Relaxed point defects in Y2Bi2RhNi (P-4m2)

Each is one defect in a periodic cell, named by the atoms that it adds and removes. Nearby atoms may have rearranged, and its site needn't be the most stable one. Unless it was free, the lattice is the bulk crystal's, which may come from another functional.

One Y vacancy (Bi16Ni8Rh8Y15, net moment 0.6 μB), relaxed in r2SCAN:
47
Lattice="0 -9.2536 6.567 -9.2536 0 6.567 -18.5072 -18.5072 13.134" pbc="T T T"
Y -2.316 -4.643 4.938
Bi -4.627 -2.313 4.875
Rh -4.614 -9.242 6.566
Rh -4.614 -4.638 6.566
Y -4.627 -11.567 8.212
Y -9.254 -6.94 8.155
Y -4.622 -6.94 8.188
Bi -11.564 -9.257 8.266
Bi -6.943 -9.257 8.266
Bi -11.564 -4.624 8.266
Ni -11.567 -6.94 9.848
Ni -6.94 -6.94 9.848
Ni -11.552 -11.571 9.857
Ni -6.956 -11.571 9.857
Bi -13.88 -11.567 11.442
Bi -13.895 -6.94 11.429
Bi -9.254 -6.94 11.403
Y -16.191 -13.897 11.505
Y -11.552 -13.873 11.498
Y -6.955 -13.873 11.498
Bi -9.254 -11.522 11.474
Y -11.57 -9.237 11.505
Rh -13.893 -18.496 13.133
Rh -18.507 -18.39 13.147
Rh -18.507 -13.998 13.147
Rh -13.893 -13.892 13.133
Rh -9.254 -13.852 13.113
Y -18.507 -20.798 14.784
Y -13.88 -20.821 14.779
Bi -20.794 -18.48 14.848
Bi -16.221 -18.48 14.848
Y -13.885 -16.194 14.755
Bi -20.794 -13.908 14.848
Bi -16.221 -13.908 14.848
Y -18.507 -11.59 14.784
Ni -20.805 -20.817 16.424
Ni -16.209 -20.817 16.424
Ni -20.782 -16.194 16.359
Ni -16.232 -16.194 16.359
Bi -18.507 -16.194 17.929
Bi -18.507 -20.866 18.041
Bi -23.119 -16.194 17.996
Y -25.445 -18.491 18.072
Y -20.806 -18.515 18.065
Y -16.209 -18.515 18.065
Rh -18.507 -18.536 19.68
Bi -25.45 -23.131 21.4
